Relaxed structures from a DFT study of these cases:
- H2 adsorbed on a full inhibitor layer of bis(dimethylamino)dimethylsilane (bound by SiMe2(NMe2)2 + H* → SiC4H12N* + C2H7N; 1.7 per nm²) on amorphous HfO2 with 6.7 OH per nm²
- the reaction C4H12NOSi* + H2 → C4H13NOSi + H* at a full inhibitor layer of bis(dimethylamino)dimethylsilane (bound by SiMe2(NMe2)2 + H* → SiC4H12N* + C2H7N; 1.7 per nm²) on amorphous HfO2 with 6.7 OH per nm²
- the reaction C4H12NSi* + H2 → C4H13NSi + H* at a full inhibitor layer of bis(dimethylamino)dimethylsilane (bound by SiMe2(NMe2)2 + H* → SiC4H12N* + C2H7N; 1.7 per nm²) on amorphous HfO2 with 6.7 OH per nm²

They can include metastable forms and reference structures, such as a clean host or a free molecule. Learned potentials proposed many of the starting structures, and made any amorphous part.

A slab (C8H36Hf28N2O63Si2), relaxed in r2SCAN+rVV10 with the first 49 atoms held:
139
Lattice="11.0452 0 0 -0.3012 10.8186 0 0 0 32.5" pbc="T T F"
H 3.936 6.808 6
O 4.147 7.473 6.655
H 0.503 1.544 7.021
H 2.618 3.776 7.005
O 1.034 0.885 7.479
O 1.971 3.436 7.627
H 6.892 8.544 7.691
O 1.544 9.102 7.869
O 9.528 8.735 8.066
Hf 3.057 7.979 8.209
H 4.377 10.627 8.22
O 2.018 6.307 8.3
O 4.565 9.685 8.312
O 6.901 8.257 8.61
Hf -0.088 9.996 8.559
O 10.165 4.413 8.75
Hf 2.333 1.742 8.914
O 4.261 1.958 8.916
Hf 1.026 4.792 8.981
H 6.879 6.044 8.958
O 9.872 0.572 9.287
O 6.962 5.309 9.578
O 7.571 2.533 9.751
Hf 8.725 8.243 9.782
O 1.72 0.124 9.932
Hf 5.617 9.168 10.042
O 1.548 3.061 10.13
Hf 8.717 4.309 10.109
O 3.958 7.954 10.117
Hf 5.618 2.347 10.356
O 9.403 6.454 10.389
O 10.53 9.066 10.431
O 5.564 0.263 10.567
Hf 8.797 1.012 10.78
O 7.66 9.826 10.836
O 0.983 5.385 10.872
O 5.046 4.194 10.951
O 6.887 7.56 10.973
O 9.74 2.813 11.216
Hf 6.206 5.764 11.69
O 1.466 8.172 11.661
Hf 0.733 10.249 11.7
Hf -0.152 6.857 11.828
Hf 0.517 3.438 11.92
O 7.726 4.499 11.956
O 4.279 2.079 12.061
O 6.846 1.814 12.203
Hf 3.387 7.977 12.179
O 5.192 9.052 12.168
O 9.966 0.172 12.264
O 4.179 6.118 12.343
O 0.994 1.488 12.352
O 2.79 10.184 12.547
Hf 5.151 0.298 12.632
O 10.292 5.038 12.599
Hf 7.384 8.703 12.738
Hf 4.038 3.97 12.813
O 9.41 8.101 12.789
O 2.075 3.96 13.151
O 6.75 6.896 13.465
O 6.694 10.465 13.483
Hf 7.491 3.143 13.595
O 5.805 4.291 13.608
O 0.457 9.911 13.732
O 0.384 6.876 13.915
Hf 10.794 1.066 13.996
O -0.058 3.157 14.226
O 3.019 8.122 14.239
O 8.867 1.74 14.269
O 4.445 0.099 14.53
Hf 10.238 5.158 14.585
Hf 10.16 8.603 14.743
O 8.292 4.712 14.817
O 7.946 8.774 14.832
Hf 2.255 10.086 14.766
H 5.789 4.919 14.912
O 3.874 2.803 14.986
Hf 7.908 0.147 15.134
O 1.569 1.222 15.092
O 6.559 1.886 15.061
Hf 1.882 3.325 15.124
O 3.231 5.225 15.054
Hf 7.441 6.721 15.368
Hf 1.94 6.805 15.362
O 9.627 10.525 15.395
O 9.477 6.851 15.628
O 0.763 5.048 15.826
O 5.872 5.377 15.831
O 1.003 8.627 15.858
Hf 4.892 1.403 16.01
O 6.234 10.769 16.705
O 3.116 10.726 16.774
Hf 4.199 4.829 16.854
O 6.705 7.674 16.978
H 6.132 9.839 16.979
O 2.429 3.609 17.208
O 2.97 6.598 17.173
O 5.029 2.934 17.429
H 1.708 4.17 17.525
H 7.622 4.501 17.485
H 6.129 7.175 17.574
H 8.17 2.849 17.705
H 0.116 9.974 17.748
H 3.013 7.393 17.772
H 0.736 0.881 17.879
H 5.713 3.047 18.17
C 7.951 3.783 18.237
Si 2.493 10.479 18.277
C 0.655 10.726 18.325
O 5.102 5.516 18.533
H 8.882 4.143 18.697
H 4.978 9.213 18.721
N 2.903 8.843 18.834
H 3.269 1.896 19.206
N 6.889 3.563 19.22
H 7.814 6.693 19.339
H 0.948 8.202 19.281
H 4.681 0.86 19.425
H 4.539 7.669 19.445
C 4.259 8.724 19.379
H 0.279 10.73 19.351
C 3.588 0.881 19.452
H 7.486 1.594 19.637
C 1.938 8.21 19.736
Si 6.034 5.018 19.764
H 2.236 7.171 19.917
C 7.259 2.522 20.173
C 7.261 6.345 20.215
H 4.35 9.173 20.379
H 3.279 0.663 20.48
H 6.759 7.215 20.646
H 1.874 8.712 20.713
H 8.147 2.79 20.763
H 6.436 2.324 20.859
H 4.339 3.682 20.976
H 7.983 5.983 20.953
C 4.979 4.535 21.219
H 4.327 5.373 21.478
H 5.563 4.283 22.107

A slab (C8H38Hf28N2O63Si2), relaxed in r2SCAN+rVV10 with the first 49 atoms held:
141
Lattice="11.0452 0 0 -0.3012 10.8186 0 0 0 32.5" pbc="T T F"
H 3.936 6.808 6
O 4.147 7.473 6.655
H 0.503 1.544 7.021
H 2.618 3.776 7.005
O 1.034 0.885 7.479
O 1.971 3.436 7.627
H 6.892 8.544 7.691
O 1.544 9.102 7.869
O 9.528 8.735 8.066
Hf 3.057 7.979 8.209
H 4.377 10.627 8.22
O 2.018 6.307 8.3
O 4.565 9.685 8.312
O 6.901 8.257 8.61
Hf -0.088 9.996 8.559
O 10.165 4.413 8.75
Hf 2.333 1.742 8.914
O 4.261 1.958 8.916
Hf 1.026 4.792 8.981
H 6.879 6.044 8.958
O 9.872 0.572 9.287
O 6.962 5.309 9.578
O 7.571 2.533 9.751
Hf 8.725 8.243 9.782
O 1.72 0.124 9.932
Hf 5.617 9.168 10.042
O 1.548 3.061 10.13
Hf 8.717 4.309 10.109
O 3.958 7.954 10.117
Hf 5.618 2.347 10.356
O 9.403 6.454 10.389
O 10.53 9.066 10.431
O 5.564 0.263 10.567
Hf 8.797 1.012 10.78
O 7.66 9.826 10.836
O 0.983 5.385 10.872
O 5.046 4.194 10.951
O 6.887 7.56 10.973
O 9.74 2.813 11.216
Hf 6.206 5.764 11.69
O 1.466 8.172 11.661
Hf 0.733 10.249 11.7
Hf -0.152 6.857 11.828
Hf 0.517 3.438 11.92
O 7.726 4.499 11.956
O 4.279 2.079 12.061
O 6.846 1.814 12.203
Hf 3.387 7.977 12.179
O 5.192 9.052 12.168
O 9.966 0.172 12.264
O 4.179 6.118 12.343
O 0.994 1.487 12.351
O 2.79 10.184 12.548
Hf 5.151 0.298 12.632
O 10.293 5.038 12.6
Hf 7.385 8.703 12.738
Hf 4.038 3.971 12.812
O 9.41 8.101 12.79
O 2.076 3.958 13.15
O 6.75 6.896 13.465
O 6.695 10.465 13.483
Hf 7.492 3.143 13.595
O 5.805 4.291 13.608
O 0.457 9.911 13.732
O 0.384 6.876 13.915
Hf 10.794 1.066 13.996
O -0.058 3.157 14.226
O 3.019 8.121 14.24
O 8.868 1.74 14.269
O 4.445 0.1 14.529
Hf 10.238 5.158 14.585
Hf 10.161 8.603 14.743
O 8.293 4.712 14.818
O 7.946 8.774 14.833
Hf 2.256 10.087 14.765
H 5.791 4.918 14.912
O 3.876 2.806 14.991
Hf 7.908 0.147 15.134
O 1.57 1.222 15.091
O 6.56 1.885 15.061
Hf 1.882 3.326 15.123
O 3.23 5.225 15.052
Hf 7.441 6.721 15.369
Hf 1.94 6.805 15.363
O 9.627 10.525 15.395
O 9.478 6.85 15.628
O 0.763 5.047 15.826
O 5.873 5.376 15.831
O 1.002 8.627 15.858
Hf 4.893 1.402 16.011
O 6.235 10.767 16.704
O 3.117 10.73 16.774
Hf 4.198 4.824 16.851
O 6.707 7.671 16.981
H 6.133 9.837 16.976
O 2.432 3.602 17.206
O 2.972 6.596 17.172
O 5.03 2.931 17.431
H 1.712 4.154 17.541
H 7.601 4.496 17.495
H 6.129 7.172 17.575
H 8.159 2.847 17.719
H 0.118 9.973 17.739
H 3.019 7.388 17.772
H 0.73 0.88 17.892
H 5.707 3.041 18.179
C 7.936 3.781 18.248
Si 2.492 10.482 18.277
C 0.653 10.72 18.325
O 5.093 5.51 18.535
H 8.865 4.148 18.706
H 4.985 9.229 18.713
N 2.912 8.851 18.835
H 3.258 1.905 19.192
N 6.876 3.558 19.234
H 0.963 8.197 19.29
H 4.669 0.873 19.434
H 7.802 6.682 19.372
H 4.554 7.684 19.444
C 4.27 8.738 19.375
H 0.278 10.709 19.351
C 3.576 0.892 19.451
H 7.496 1.599 19.661
C 1.954 8.215 19.743
H 1.45 4.33 19.834
H 0.825 4.732 19.819
Si 6.014 5.01 19.773
H 2.261 7.181 19.931
C 7.253 2.526 20.193
C 7.237 6.336 20.241
H 4.363 9.191 20.374
H 3.258 0.682 20.477
H 6.731 7.207 20.665
H 1.888 8.724 20.717
H 8.133 2.807 20.788
H 6.427 2.317 20.873
H 4.318 3.658 20.965
H 7.948 5.971 20.988
C 4.945 4.519 21.215
H 4.279 5.35 21.462
H 5.517 4.276 22.113

A slab (C8H38Hf28N2O63Si2), relaxed in r2SCAN+rVV10 with the first 49 atoms held:
141
Lattice="11.0452 0 0 -0.3012 10.8186 0 0 0 32.5" pbc="T T F"
H 3.936 6.808 6
O 4.147 7.473 6.655
H 0.503 1.544 7.021
H 2.618 3.776 7.005
O 1.034 0.885 7.479
O 1.971 3.436 7.627
H 6.892 8.544 7.691
O 1.544 9.102 7.869
O 9.528 8.735 8.066
Hf 3.057 7.979 8.209
H 4.377 10.627 8.22
O 2.018 6.307 8.3
O 4.565 9.685 8.312
O 6.901 8.257 8.61
Hf -0.088 9.996 8.559
O 10.165 4.413 8.75
Hf 2.333 1.742 8.914
O 4.261 1.958 8.916
Hf 1.026 4.792 8.981
H 6.879 6.044 8.958
O 9.872 0.572 9.287
O 6.962 5.309 9.578
O 7.571 2.533 9.751
Hf 8.725 8.243 9.782
O 1.72 0.124 9.932
Hf 5.617 9.168 10.042
O 1.548 3.061 10.13
Hf 8.717 4.309 10.109
O 3.958 7.954 10.117
Hf 5.618 2.347 10.356
O 9.403 6.454 10.389
O 10.53 9.066 10.431
O 5.564 0.263 10.567
Hf 8.797 1.012 10.78
O 7.66 9.826 10.836
O 0.983 5.385 10.872
O 5.046 4.194 10.951
O 6.887 7.56 10.973
O 9.74 2.813 11.216
Hf 6.206 5.764 11.69
O 1.466 8.172 11.661
Hf 0.733 10.249 11.7
Hf -0.152 6.857 11.828
Hf 0.517 3.438 11.92
O 7.726 4.499 11.956
O 4.279 2.079 12.061
O 6.846 1.814 12.203
Hf 3.387 7.977 12.179
O 5.192 9.052 12.168
O 9.962 0.169 12.266
O 0.984 1.481 12.342
O 4.174 6.116 12.33
Hf 5.155 0.299 12.633
O 10.294 5.034 12.583
O 2.799 10.179 12.55
Hf 4.017 4 12.752
O 9.406 8.105 12.775
Hf 7.376 8.678 12.765
O 2.082 3.877 13.166
O 6.776 6.862 13.499
O 6.676 10.451 13.506
Hf 7.478 3.134 13.61
O 5.76 4.239 13.591
O 0.458 9.915 13.73
O 0.382 6.875 13.899
Hf 10.79 1.071 13.993
O -0.074 3.159 14.237
O 3.021 8.123 14.238
O 8.855 1.728 14.26
O 4.408 0.194 14.53
Hf 10.209 5.159 14.562
Hf 10.148 8.603 14.725
O 8.274 4.704 14.765
H 5.752 4.914 14.846
O 7.967 8.777 14.845
Hf 2.249 10.094 14.762
O 3.192 5.199 15.008
Hf 7.911 0.136 15.146
O 1.579 1.231 15.079
O 6.564 1.885 15.118
Hf 1.864 3.339 15.169
O 3.891 2.868 15.316
Hf 1.929 6.802 15.347
O 9.637 10.531 15.401
Hf 7.403 6.702 15.473
O 9.462 6.855 15.588
O 0.73 5.063 15.821
O 5.832 5.338 15.779
O 0.99 8.618 15.856
Hf 4.929 1.327 16.096
O 6.313 7.907 16.709
O 6.224 10.685 16.695
Hf 4.186 4.726 16.797
H 6.109 9.712 16.848
O 3.102 10.65 16.775
H 9.172 4.076 16.983
O 2.975 6.529 17.137
H 7.484 3.629 17.208
H 5.604 7.463 17.19
O 2.349 3.648 17.269
H 0.018 10.518 17.481
O 5.039 2.855 17.585
H 1.667 4.239 17.612
C 8.321 4.16 17.662
H 10.033 6.058 17.754
H 2.985 7.297 17.755
N 7.979 5.583 17.873
H 0.931 1.265 18.009
C 0.929 0.195 18.237
Si 2.392 10.436 18.251
O 5.186 5.533 18.377
C 9.183 6.258 18.407
H 9.029 7.337 18.439
H 0.47 8.278 18.402
H 5.396 2.893 18.474
H 8.609 3.669 18.601
N 2.475 8.755 18.797
Si 6.63 5.721 19.074
H 0.461 0.057 19.215
C 1.215 8.115 19.179
H 3.429 1.719 19.292
H 1.366 7.035 19.283
H 6.795 8.205 19.26
H 4.725 0.518 19.44
H 9.437 5.908 19.419
H 4.474 8.893 19.435
C 3.641 0.664 19.481
H 3.698 7.353 19.788
C 3.537 8.436 19.75
C 6.803 7.358 19.948
H 6.742 3.37 20.021
H 3.388 4.749 20.124
H 0.824 8.489 20.137
C 6.848 4.395 20.385
H 3.323 0.437 20.502
H 2.874 4.417 20.548
H 7.726 7.398 20.529
H 5.975 7.476 20.65
H 3.313 8.781 20.772
H 7.824 4.456 20.875
H 6.088 4.547 21.156

A slab (C8H36Hf28N2O63Si2), relaxed in r2SCAN+rVV10 with the first 49 atoms held:
139
Lattice="11.0452 0 0 -0.3012 10.8186 0 0 0 32.5" pbc="T T F"
H 3.936 6.808 6
O 4.147 7.473 6.655
H 0.503 1.544 7.021
H 2.618 3.776 7.005
O 1.034 0.885 7.479
O 1.971 3.436 7.627
H 6.892 8.544 7.691
O 1.544 9.102 7.869
O 9.528 8.735 8.066
Hf 3.057 7.979 8.209
H 4.377 10.627 8.22
O 2.018 6.307 8.3
O 4.565 9.685 8.312
O 6.901 8.257 8.61
Hf -0.088 9.996 8.559
O 10.165 4.413 8.75
Hf 2.333 1.742 8.914
O 4.261 1.958 8.916
Hf 1.026 4.792 8.981
H 6.879 6.044 8.958
O 9.872 0.572 9.287
O 6.962 5.309 9.578
O 7.571 2.533 9.751
Hf 8.725 8.243 9.782
O 1.72 0.124 9.932
Hf 5.617 9.168 10.042
O 1.548 3.061 10.13
Hf 8.717 4.309 10.109
O 3.958 7.954 10.117
Hf 5.618 2.347 10.356
O 9.403 6.454 10.389
O 10.53 9.066 10.431
O 5.564 0.263 10.567
Hf 8.797 1.012 10.78
O 7.66 9.826 10.836
O 0.983 5.385 10.872
O 5.046 4.194 10.951
O 6.887 7.56 10.973
O 9.74 2.813 11.216
Hf 6.206 5.764 11.69
O 1.466 8.172 11.661
Hf 0.733 10.249 11.7
Hf -0.152 6.857 11.828
Hf 0.517 3.438 11.92
O 7.726 4.499 11.956
O 4.279 2.079 12.061
O 6.846 1.814 12.203
Hf 3.387 7.977 12.179
O 5.192 9.052 12.168
O 9.963 0.169 12.265
O 0.991 1.484 12.349
O 4.177 6.116 12.341
O 2.791 10.182 12.546
Hf 5.15 0.298 12.633
O 10.294 5.037 12.598
Hf 7.384 8.703 12.738
Hf 4.036 3.98 12.804
O 9.409 8.099 12.789
O 2.078 3.936 13.152
O 6.747 6.895 13.463
O 6.691 10.463 13.486
Hf 7.49 3.138 13.598
O 5.8 4.281 13.607
O 0.458 9.909 13.731
O 0.385 6.874 13.914
Hf 10.794 1.065 13.995
O -0.06 3.155 14.228
O 3.023 8.121 14.239
O 8.867 1.736 14.268
O 4.436 0.118 14.528
Hf 10.237 5.156 14.584
Hf 10.162 8.6 14.743
O 8.292 4.709 14.815
O 7.947 8.772 14.832
Hf 2.255 10.086 14.766
H 5.793 4.913 14.903
O 3.226 5.217 15.034
Hf 7.91 0.143 15.135
O 1.572 1.22 15.09
O 6.564 1.88 15.072
O 3.882 2.821 15.061
Hf 1.88 3.325 15.132
Hf 7.438 6.718 15.367
Hf 1.944 6.8 15.361
O 9.629 10.522 15.395
O 9.476 6.848 15.627
O 0.762 5.047 15.824
O 5.875 5.367 15.824
O 1.004 8.622 15.857
Hf 4.903 1.386 16.034
O 6.24 10.748 16.707
Hf 4.203 4.785 16.832
O 3.12 10.71 16.777
O 6.693 7.67 16.972
H 6.144 9.815 16.975
O 2.413 3.608 17.218
O 2.977 6.569 17.162
O 5.036 2.905 17.459
H 1.705 4.18 17.542
H 7.605 4.467 17.475
H 6.112 7.166 17.559
H 8.177 2.828 17.729
H 0.117 9.971 17.74
H 3.029 7.355 17.766
H 0.745 0.874 17.889
H 5.716 3.027 18.202
C 7.949 3.771 18.241
Si 2.494 10.457 18.28
C 0.657 10.713 18.326
O 5.101 5.49 18.51
H 8.877 4.153 18.687
H 4.976 9.19 18.739
N 2.9 8.821 18.833
H 3.272 1.871 19.217
N 6.896 3.56 19.236
H 7.797 6.697 19.338
H 0.94 8.177 19.254
H 4.681 0.833 19.44
H 4.529 7.638 19.443
C 4.251 8.694 19.387
H 0.279 10.709 19.352
C 3.589 0.854 19.461
H 7.507 1.602 19.685
C 1.926 8.178 19.718
Si 6.024 5.013 19.755
H 2.22 7.137 19.89
C 7.282 2.541 20.205
C 7.237 6.352 20.211
H 4.334 9.13 20.393
H 3.274 0.633 20.486
H 6.727 7.222 20.631
H 1.853 8.668 20.701
H 8.177 2.824 20.778
H 6.469 2.353 20.905
H 4.33 3.671 20.962
H 7.953 5.996 20.957
C 4.958 4.533 21.203
H 4.292 5.366 21.445
H 5.532 4.298 22.102

A slab (C4H25Hf28NO62Si), relaxed in r2SCAN+rVV10 with the first 49 atoms held:
121
Lattice="11.0452 0 0 -0.3012 10.8186 0 0 0 32.5" pbc="T T F"
H 3.936 6.808 6
O 4.147 7.473 6.655
H 0.503 1.544 7.021
H 2.618 3.776 7.005
O 1.034 0.885 7.479
O 1.971 3.436 7.627
H 6.892 8.544 7.691
O 1.544 9.102 7.869
O 9.528 8.735 8.066
Hf 3.057 7.979 8.209
H 4.377 10.627 8.22
O 2.018 6.307 8.3
O 4.565 9.685 8.312
O 6.901 8.257 8.61
Hf -0.088 9.996 8.559
O 10.165 4.413 8.75
Hf 2.333 1.742 8.914
O 4.261 1.958 8.916
Hf 1.026 4.792 8.981
H 6.879 6.044 8.958
O 9.872 0.572 9.287
O 6.962 5.309 9.578
O 7.571 2.533 9.751
Hf 8.725 8.243 9.782
O 1.72 0.124 9.932
Hf 5.617 9.168 10.042
O 1.548 3.061 10.13
Hf 8.717 4.309 10.109
O 3.958 7.954 10.117
Hf 5.618 2.347 10.356
O 9.403 6.454 10.389
O 10.53 9.066 10.431
O 5.564 0.263 10.567
Hf 8.797 1.012 10.78
O 7.66 9.826 10.836
O 0.983 5.385 10.872
O 5.046 4.194 10.951
O 6.887 7.56 10.973
O 9.74 2.813 11.216
Hf 6.206 5.764 11.69
O 1.466 8.172 11.661
Hf 0.733 10.249 11.7
Hf -0.152 6.857 11.828
Hf 0.517 3.438 11.92
O 7.726 4.499 11.956
O 4.279 2.079 12.061
O 6.846 1.814 12.203
Hf 3.387 7.977 12.179
O 5.192 9.052 12.168
O 9.954 0.16 12.267
O 0.979 1.474 12.342
O 4.174 6.112 12.327
Hf 5.146 0.3 12.636
O 10.298 5.032 12.596
O 2.799 10.178 12.552
Hf 7.382 8.701 12.741
Hf 4.026 4.007 12.775
O 9.407 8.094 12.783
O 2.088 3.852 13.155
O 6.739 6.887 13.464
O 6.681 10.458 13.494
Hf 7.481 3.124 13.612
O 5.775 4.244 13.621
O 0.46 9.904 13.73
O 0.384 6.87 13.907
Hf 10.791 1.058 13.993
O -0.069 3.147 14.237
O 3.036 8.118 14.236
O 8.861 1.724 14.263
O 4.418 0.176 14.535
Hf 10.23 5.151 14.582
Hf 10.163 8.589 14.74
O 8.283 4.701 14.804
O 7.949 8.765 14.826
Hf 2.255 10.083 14.769
H 5.799 4.889 14.918
O 3.212 5.188 14.961
Hf 7.916 0.127 15.14
O 1.579 1.212 15.084
O 6.565 1.858 15.102
Hf 1.867 3.316 15.157
O 3.892 2.839 15.286
Hf 1.955 6.788 15.35
Hf 7.428 6.703 15.371
O 9.635 10.513 15.393
O 9.468 6.839 15.618
O 0.762 5.048 15.811
O 5.872 5.35 15.836
O 1.008 8.606 15.846
Hf 4.934 1.329 16.1
O 6.248 10.681 16.705
Hf 4.182 4.707 16.771
O 3.14 10.639 16.782
O 6.654 7.693 16.94
H 6.172 9.738 16.954
O 3.012 6.516 17.118
O 2.367 3.617 17.247
H 6.103 7.174 17.542
O 5.097 2.884 17.552
H 1.686 4.193 17.615
H 3.079 7.292 17.741
H 0.157 9.857 17.792
H 0.787 0.761 17.933
Si 2.542 10.345 18.293
H 5.581 2.997 18.372
H 4.955 5.413 18.373
C 0.707 10.601 18.367
H 5.038 9.076 18.726
N 2.961 8.701 18.814
H 1.004 8.041 19.235
H 3.337 1.747 19.264
H 4.75 0.697 19.44
H 4.596 7.517 19.427
C 4.315 8.574 19.37
H 0.346 10.598 19.398
C 3.658 0.725 19.475
C 1.989 8.049 19.7
H 2.294 7.012 19.872
H 4.394 9.005 20.378
H 3.364 0.486 20.501
H 1.914 8.54 20.681

A slab (C8H36Hf28N2O63Si2), relaxed in r2SCAN+rVV10 with the first 49 atoms held:
139
Lattice="11.0452 0 0 -0.3012 10.8186 0 0 0 32.5" pbc="T T F"
H 3.936 6.808 6
O 4.147 7.473 6.655
H 0.503 1.544 7.021
H 2.618 3.776 7.005
O 1.034 0.885 7.479
O 1.971 3.436 7.627
H 6.892 8.544 7.691
O 1.544 9.102 7.869
O 9.528 8.735 8.066
Hf 3.057 7.979 8.209
H 4.377 10.627 8.22
O 2.018 6.307 8.3
O 4.565 9.685 8.312
O 6.901 8.257 8.61
Hf -0.088 9.996 8.559
O 10.165 4.413 8.75
Hf 2.333 1.742 8.914
O 4.261 1.958 8.916
Hf 1.026 4.792 8.981
H 6.879 6.044 8.958
O 9.872 0.572 9.287
O 6.962 5.309 9.578
O 7.571 2.533 9.751
Hf 8.725 8.243 9.782
O 1.72 0.124 9.932
Hf 5.617 9.168 10.042
O 1.548 3.061 10.13
Hf 8.717 4.309 10.109
O 3.958 7.954 10.117
Hf 5.618 2.347 10.356
O 9.403 6.454 10.389
O 10.53 9.066 10.431
O 5.564 0.263 10.567
Hf 8.797 1.012 10.78
O 7.66 9.826 10.836
O 0.983 5.385 10.872
O 5.046 4.194 10.951
O 6.887 7.56 10.973
O 9.74 2.813 11.216
Hf 6.206 5.764 11.69
O 1.466 8.172 11.661
Hf 0.733 10.249 11.7
Hf -0.152 6.857 11.828
Hf 0.517 3.438 11.92
O 7.726 4.499 11.956
O 4.279 2.079 12.061
O 6.846 1.814 12.203
Hf 3.387 7.977 12.179
O 5.192 9.052 12.168
O 9.965 0.171 12.265
O 4.178 6.117 12.342
O 0.993 1.486 12.35
O 2.791 10.183 12.546
Hf 5.149 0.297 12.632
O 10.293 5.038 12.599
Hf 7.384 8.703 12.738
Hf 4.037 3.974 12.81
O 9.409 8.101 12.789
O 2.076 3.952 13.151
O 6.749 6.896 13.464
O 6.693 10.465 13.484
Hf 7.491 3.141 13.595
O 5.803 4.288 13.608
O 0.457 9.91 13.732
O 0.384 6.876 13.915
Hf 10.794 1.066 13.996
O -0.058 3.156 14.227
O 3.02 8.121 14.24
O 8.867 1.738 14.269
O 4.442 0.105 14.529
Hf 10.237 5.157 14.585
Hf 10.16 8.602 14.743
O 8.292 4.712 14.815
O 7.947 8.773 14.832
Hf 2.254 10.086 14.767
H 5.79 4.916 14.909
O 3.878 2.809 15.013
O 3.229 5.222 15.047
Hf 7.908 0.146 15.134
O 1.57 1.221 15.092
O 6.56 1.883 15.064
Hf 1.882 3.326 15.127
Hf 7.439 6.72 15.368
Hf 1.941 6.803 15.361
O 9.628 10.524 15.395
O 9.476 6.849 15.627
O 0.763 5.048 15.825
O 5.873 5.374 15.828
O 1.003 8.626 15.859
Hf 4.896 1.396 16.018
O 6.235 10.761 16.705
Hf 4.201 4.814 16.848
O 3.118 10.719 16.775
O 6.7 7.672 16.976
H 6.135 9.831 16.978
O 2.424 3.607 17.21
O 2.972 6.588 17.169
O 5.031 2.925 17.441
H 1.708 4.168 17.536
H 7.598 4.484 17.475
H 6.123 7.171 17.569
H 8.155 2.837 17.713
H 0.113 9.995 17.741
H 3.015 7.38 17.769
H 0.75 0.897 17.886
H 5.708 3.037 18.186
C 7.94 3.778 18.233
Si 2.493 10.472 18.279
C 0.658 10.736 18.325
O 5.103 5.507 18.525
H 8.875 4.147 18.676
H 4.969 9.195 18.744
N 2.891 8.834 18.833
H 3.282 1.884 19.213
N 6.894 3.568 19.235
H 7.811 6.694 19.346
H 0.927 8.199 19.252
H 4.691 0.844 19.426
H 4.514 7.645 19.447
C 4.24 8.702 19.39
H 0.279 10.736 19.35
C 3.598 0.867 19.455
H 7.493 1.604 19.672
C 1.912 8.198 19.718
Si 6.03 5.02 19.765
H 2.202 7.157 19.896
C 7.286 2.544 20.196
C 7.247 6.356 20.219
H 4.323 9.139 20.396
H 3.292 0.648 20.483
H 6.737 7.231 20.631
H 1.84 8.693 20.699
H 8.194 2.819 20.753
H 6.484 2.363 20.91
H 4.344 3.672 20.976
H 7.958 6.004 20.971
C 4.967 4.538 21.215
H 4.298 5.368 21.455
H 5.544 4.308 22.113

A slab (C4H25Hf28NO63Si), relaxed in r2SCAN+rVV10 with the first 49 atoms held:
122
Lattice="11.0452 0 0 -0.3012 10.8186 0 0 0 32.5" pbc="T T F"
H 3.936 6.808 6
O 4.147 7.473 6.655
H 0.503 1.544 7.021
H 2.618 3.776 7.005
O 1.034 0.885 7.479
O 1.971 3.436 7.627
H 6.892 8.544 7.691
O 1.544 9.102 7.869
O 9.528 8.735 8.066
Hf 3.057 7.979 8.209
H 4.377 10.627 8.22
O 2.018 6.307 8.3
O 4.565 9.685 8.312
O 6.901 8.257 8.61
Hf -0.088 9.996 8.559
O 10.165 4.413 8.75
Hf 2.333 1.742 8.914
O 4.261 1.958 8.916
Hf 1.026 4.792 8.981
H 6.879 6.044 8.958
O 9.872 0.572 9.287
O 6.962 5.309 9.578
O 7.571 2.533 9.751
Hf 8.725 8.243 9.782
O 1.72 0.124 9.932
Hf 5.617 9.168 10.042
O 1.548 3.061 10.13
Hf 8.717 4.309 10.109
O 3.958 7.954 10.117
Hf 5.618 2.347 10.356
O 9.403 6.454 10.389
O 10.53 9.066 10.431
O 5.564 0.263 10.567
Hf 8.797 1.012 10.78
O 7.66 9.826 10.836
O 0.983 5.385 10.872
O 5.046 4.194 10.951
O 6.887 7.56 10.973
O 9.74 2.813 11.216
Hf 6.206 5.764 11.69
O 1.466 8.172 11.661
Hf 0.733 10.249 11.7
Hf -0.152 6.857 11.828
Hf 0.517 3.438 11.92
O 7.726 4.499 11.956
O 4.279 2.079 12.061
O 6.846 1.814 12.203
Hf 3.387 7.977 12.179
O 5.192 9.052 12.168
O 9.969 0.176 12.261
O 4.182 6.121 12.346
O 0.998 1.491 12.353
Hf 5.154 0.298 12.628
O 10.292 5.039 12.603
O 2.788 10.188 12.55
Hf 7.382 8.7 12.742
Hf 4.043 3.962 12.82
O 9.408 8.105 12.788
O 2.075 3.985 13.149
O 6.753 6.894 13.471
O 6.695 10.467 13.484
Hf 7.494 3.149 13.592
O 5.81 4.297 13.615
O 0.453 9.915 13.73
O 0.38 6.878 13.916
Hf 10.79 1.068 13.996
O -0.053 3.157 14.22
O 3.015 8.125 14.236
O 8.862 1.74 14.272
O 4.455 0.088 14.529
Hf 10.244 5.156 14.59
Hf 10.154 8.607 14.741
O 8.301 4.705 14.825
O 7.946 8.775 14.834
Hf 2.249 10.088 14.763
O 3.865 2.777 14.897
H 5.804 4.894 14.942
Hf 7.901 0.147 15.139
O 1.562 1.226 15.094
O 6.551 1.897 15.069
Hf 1.889 3.331 15.109
O 3.242 5.242 15.071
Hf 7.446 6.72 15.381
Hf 1.933 6.814 15.358
O 9.622 10.528 15.394
O 9.483 6.851 15.628
O 0.779 5.032 15.829
O 5.895 5.358 15.857
O 0.999 8.637 15.852
Hf 4.861 1.414 15.978
O 6.209 10.783 16.691
O 3.107 10.755 16.764
Hf 4.197 4.927 16.88
O 6.703 7.671 16.978
H 6.098 9.859 16.979
O 2.559 3.539 17.18
O 2.968 6.675 17.157
O 5.176 3.034 17.391
H 6.123 3.185 17.488
H 6.161 7.184 17.617
H 1.838 3.95 17.674
H 0.128 9.977 17.749
H 3.016 7.471 17.766
H 0.724 0.885 17.878
Si 2.498 10.505 18.276
C 0.658 10.734 18.325
O 4.97 5.706 18.571
H 4.997 9.293 18.741
N 2.929 8.877 18.834
H 5.567 5.184 19.112
H 3.278 1.94 19.172
H 0.981 8.208 19.281
C 3.597 0.926 19.424
H 4.689 0.91 19.392
C 4.285 8.794 19.399
H 0.282 10.733 19.351
H 4.585 7.747 19.485
C 1.969 8.237 19.74
H 2.287 7.208 19.935
H 4.348 9.265 20.389
H 3.298 0.725 20.457
H 1.893 8.751 20.71
